Relaxed point defects in Zr15N16 (P-1)

Each is one defect in a periodic cell, named by the atoms that it adds and removes. Nearby atoms may have rearranged, and its site needn't be the most stable one. Unless it was free, the lattice is the bulk crystal's, which may come from another functional.

One interstitial O atom (N48OZr45), relaxed in r2SCAN with the lattice free:
94
Lattice="5.6433 2.5018 -8.2147 3.724 5.874 8.2075 7.5051 -8.3716 -0.0094" pbc="T T T"
N 7.5 1.655 -7.193
N 12.069 -5.606 -6.403
N 8.399 -1.242 -6.079
Zr 10.311 -2.072 -5.221
N 5.65 0.006 -5.155
Zr 6.597 2.066 -5.176
N 9.435 -4.203 -5.136
O 13.195 -4.542 -4.671
Zr 11.276 -5.017 -4.181
N 10.339 -7.104 -4.133
N 6.577 -2.933 -4.118
Zr 7.476 -0.848 -4.063
Zr 13.098 -0.839 -4.059
N 8.426 1.263 -4.13
N 12.005 -2.689 -3.995
N 9.329 -1.654 -3.09
N 14.971 -1.693 -3.11
Zr 4.665 0.408 -3.061
Zr 10.3 0.428 -3.077
Zr 8.444 -3.771 -3.044
Zr 6.566 4.588 -2.963
N 5.626 2.356 -2.871
N 10.363 -4.639 -2.182
N 8.477 3.754 -2.167
Zr 9.381 -6.642 -2.043
Zr 5.53 -2.547 -2.02
Zr 11.122 -2.534 -2.024
N 6.561 -0.423 -2.034
N 12.164 -0.395 -2.031
Zr 7.512 1.734 -1.992
Zr 9.283 5.836 -2.042
N 7.417 -3.321 -1.079
N 13.027 -3.323 -1.083
N 11.165 5.046 -1.081
Zr 6.57 -5.386 -1.045
Zr 2.793 -1.341 -1.002
Zr 8.405 -1.335 -0.986
Zr 14.022 -1.308 -1.027
N 3.774 0.82 -1.029
N 9.381 0.836 -1.032
Zr 4.679 2.988 -1.007
Zr 10.334 2.987 -1.005
N 8.429 -6.341 -0.018
N 4.709 -2.055 -0.016
N 10.336 -2.027 -0.007
Zr 5.648 -0.017 -0.01
Zr 11.236 0.007 -0.01
N 6.544 2.026 -0.005
N 12.157 2.033 -0.025
N 8.454 6.319 -0.044
Zr 6.545 -2.977 0.992
Zr 12.176 -2.979 0.985
N 7.491 -0.839 1.016
N 13.102 -0.841 0.996
Zr 2.857 1.313 0.96
Zr 8.479 1.327 0.995
Zr 14.074 1.338 0.958
N 9.453 3.324 1.049
Zr 10.297 5.376 0.968
N 5.755 -5.061 1.051
N 3.852 3.313 1.055
Zr 7.634 -5.8 1.941
Zr 3.75 -1.734 1.984
Zr 9.366 -1.722 1.996
N 4.719 0.411 2.008
N 10.332 0.421 2.009
Zr 5.734 2.53 2.01
Zr 11.339 2.545 2
Zr 7.483 6.608 1.959
N 8.391 -3.759 2.13
N 6.505 4.621 2.123
Zr 10.326 -4.577 2.999
Zr 6.594 -0.424 3.047
Zr 12.193 -0.428 3.043
N 2.205 1.724 2.954
Zr 8.435 3.766 2.998
N 5.617 -2.499 3.069
N 11.257 -2.514 3.06
N 7.526 1.673 3.076
Zr 9.395 0.858 4.037
N 8.429 -1.245 4.11
Zr 3.803 0.842 4.051
N 4.696 2.938 4.09
Zr 5.599 5.013 4.142
Zr 10.284 -2.077 5.117
N 5.622 0.012 5.118
N 11.232 0.018 5.112
N 7.457 4.19 5.11
Zr 6.565 2.097 5.191
N 8.47 1.251 6.065
Zr 7.484 -0.738 6.19
N 4.649 5.449 6.163
N 9.365 -1.665 7.156
Zr 3.715 5.854 8.185
